Relaxed structures from a DFT study of the gas-phase reaction Si(CH3)3(N(CH3)2) + Si(OH)(NH2)3 → Si(CH3)3(OSi(NH2)3) + HN(CH3)2; second reactant: a molecular model of a silanol on nitride, surface modeled: silicon nitride

They can include metastable forms and fragments. Learned potentials proposed many of the starting structures.

The reactants' complex (5 C, 22 H, 4 N, 1 O and 2 Si atoms, singlet), relaxed in ωB97X-D3(BJ):
34
pbc="F F F"
C -0.843 -1.929 1.693
H -1.893 -2.14 1.427
H -0.852 -1.214 2.529
H -0.385 -2.873 2.049
N -0.135 -1.362 0.55
C -0.122 -2.279 -0.584
H 0.343 -1.799 -1.456
H -1.156 -2.548 -0.863
H 0.421 -3.221 -0.367
Si 1.333 -0.466 0.91
C 2.554 -1.544 1.838
H 2.148 -1.873 2.807
H 3.488 -0.993 2.038
H 2.815 -2.443 1.256
C 2.081 0.092 -0.707
H 2.613 -0.728 -1.216
H 1.307 0.47 -1.394
H 2.814 0.895 -0.521
C 0.873 1.005 1.963
H 1.768 1.619 2.155
H 0.463 0.709 2.941
H 0.126 1.633 1.454
N -1.01 0.749 -2.664
H -1.443 -0.127 -2.918
H -0.703 1.242 -3.49
Si -1.714 1.657 -1.37
N -0.555 2.895 -1.115
H 0.433 2.702 -1.146
H -0.772 3.672 -0.511
N -3.206 2.477 -1.561
H -4.069 2.011 -1.333
H -3.328 3.203 -2.247
O -2.049 0.577 -0.187
H -1.342 -0.069 0.04
